Relaxed structures from a DFT study of the gas-phase ligand exchange Ta(CH3O)5 + AlH3 → TaH(CH3O)4 + AlH2(CH3O)

They can include metastable forms and fragments. Learned potentials proposed many of the starting structures.

A free molecule (5 C, 15 H, 5 O and 1 Ta atoms, singlet), relaxed in ωB97X-D3(BJ):
26
pbc="F F F"
Ta 0.306 0.155 0.121
C -1.732 2.453 0.14
H -1.257 2.745 1.091
H -2.78 2.167 0.338
H -1.733 3.323 -0.538
O -1.046 1.383 -0.468
C 3.007 0.384 -1.336
H 2.523 -0.181 -2.15
H 3.317 1.371 -1.717
H 3.906 -0.16 -1.003
O 2.124 0.549 -0.25
C -0.144 0.811 3.173
H 0.63 1.164 3.876
H -0.363 -0.251 3.385
H -1.062 1.402 3.344
O 0.302 0.956 1.856
C -0.368 -2.815 0.569
H 0.273 -3.509 1.138
H -1.421 -3.091 0.749
H -0.148 -2.931 -0.506
O -0.135 -1.495 0.998
C -0.873 -0.892 -2.597
H -1.463 -1.811 -2.423
H -1.566 -0.032 -2.629
H -0.374 -0.985 -3.577
O 0.076 -0.709 -1.585

A free molecule (4 C, 13 H, 4 O and 1 Ta atoms, singlet), relaxed in ωB97X-D3(BJ):
22
pbc="F F F"
Ta -0.09 -0.169 0.419
C -0.69 2.035 -1.793
H 0.092 2.774 -2.041
H -1.176 1.718 -2.732
H -1.445 2.521 -1.152
O -0.127 0.931 -1.141
C -1.132 -0.906 3.339
H -1.685 -1.854 3.456
H -1.849 -0.069 3.384
H -0.42 -0.809 4.176
O -0.445 -0.899 2.122
C 2.79 0.827 0.042
H 3.303 1.576 0.668
H 3.521 0.049 -0.238
H 2.421 1.317 -0.875
O 1.729 0.255 0.771
C -0.69 -2.069 -1.919
H 0.112 -2.789 -2.153
H -0.577 -1.184 -2.569
H -1.66 -2.549 -2.131
O -0.635 -1.707 -0.558
H -1.347 1 0.926

The products' complex (1 Al, 5 C, 18 H, 5 O and 1 Ta atoms, singlet), relaxed in ωB97X-D3(BJ):
30
pbc="F F F"
Ta 0.369 -0.234 -0.385
C 1.057 -3.386 -0.207
H 1.055 -3.817 -1.222
H 0.193 -3.788 0.348
H 1.985 -3.688 0.306
O 0.983 -1.992 -0.277
C -0.218 0.052 -3.548
H -0.026 -0.916 -4.04
H 0.305 0.845 -4.108
H -1.302 0.251 -3.572
O 0.241 0.02 -2.227
C -1.672 2.112 -0.887
H -1.165 2.413 -1.816
H -2.445 1.361 -1.119
H -2.152 3 -0.445
O -0.717 1.579 0.021
C 2.265 1.827 1.017
H 1.657 2.734 0.856
H 3.328 2.078 0.867
H 2.119 1.495 2.059
O 1.886 0.816 0.121
C -0.396 -1.35 2.462
H -1.254 -1.87 2.004
H -0.651 -1.077 3.498
H 0.473 -2.026 2.481
O -0.069 -0.181 1.722
Al -1.176 1.278 1.769
H -1.358 -0.796 -0.31
H -2.704 0.844 1.901
H -0.612 2.414 2.731

An intermediate (1 Al, 5 C, 18 H, 5 O and 1 Ta atoms, singlet), relaxed in ωB97X-D3(BJ):
30
pbc="F F F"
Ta 0.207 0.41 0.025
C -0.886 3.29 -0.194
H -0.915 3.298 0.909
H -1.913 3.404 -0.581
H -0.283 4.145 -0.542
O -0.324 2.092 -0.669
C 3.133 0.115 -0.874
H 2.729 -0.366 -1.782
H 3.64 1.051 -1.162
H 3.874 -0.556 -0.408
O 2.101 0.394 0.042
C -0.813 0.82 3.03
H -0.412 1.551 3.752
H -0.679 -0.196 3.438
H -1.893 1.001 2.899
O -0.139 0.944 1.809
C 0.946 -2.619 0.377
H 1.968 -2.366 0.697
H 0.653 -3.576 0.836
H 0.922 -2.72 -0.72
O 0.057 -1.59 0.802
C -0.799 -0.446 -2.802
H -1.147 0.571 -3.055
H -0.278 -0.872 -3.676
H -1.674 -1.077 -2.574
O 0.076 -0.4 -1.704
Al -1.756 -1.707 0.613
H -2.513 -1.798 2.007
H -2.127 -2.692 -0.58
H -1.756 -0.103 0.088
